Relaxed crystal structures

CuMnTeO6 (Pc), relaxed in r2SCAN+U:
{"group": "Pc", "cell": {"a": 4.562, "b": 4.561, "c": 9.962, "beta": 115.95}, "sites": [["Cu", "2a", 0, 0.2492, 0], ["Mn", "2a", 0.3324, 0.26, 0.3313], ["Te", "2a", 0.6669, 0.2393, 0.6671], ["O", "2a", 0.0242, 0.4372, 0.8281], ["O", "2a", 0.3117, 0.0635, 0.4968], ["O", "2a", 0.3761, 0.4647, 0.1766], ["O", "2a", 0.6183, 0.0313, 0.8235], ["O", "2a", 0.6835, 0.4366, 0.4981], ["O", "2a", 0.9733, 0.0635, 0.1703]]}

Ba4Nd4Cu4MnTi3O22 (P4mm), relaxed in r2SCAN+U:
{"group": "P4mm", "cell": {"a": 5.515, "c": 15.786}, "sites": [["Ba", "2c", 0.5, 0, 0], ["Ba", "2c", 0.5, 0, 0.4687], ["Nd", "2c", 0.5, 0, 0.2339], ["Nd", "2c", 0.5, 0, 0.7302], ["Cu", "1a", 0, 0, 0.1249], ["Cu", "1a", 0, 0, 0.3428], ["Cu", "1b", 0.5, 0.5, 0.1246], ["Cu", "1b", 0.5, 0.5, 0.3426], ["Mn", "1a", 0, 0, 0.6083], ["Ti", "1a", 0, 0, 0.8577], ["Ti", "1b", 0.5, 0.5, 0.6053], ["Ti", "1b", 0.5, 0.5, 0.858], ["O", "1a", 0, 0, 0.4923], ["O", "1a", 0, 0, 0.7291], ["O", "1a", 0, 0, 0.974], ["O", "1b", 0.5, 0.5, 0.4892], ["O", "1b", 0.5, 0.5, 0.7302], ["O", "1b", 0.5, 0.5, 0.9747], ["O", "4d", 0.2464, 0.2464, 0.6181], ["O", "4d", 0.2499, 0.2499, 0.136], ["O", "4d", 0.2497, 0.2497, 0.3297], ["O", "4d", 0.25, 0.25, 0.844]]}
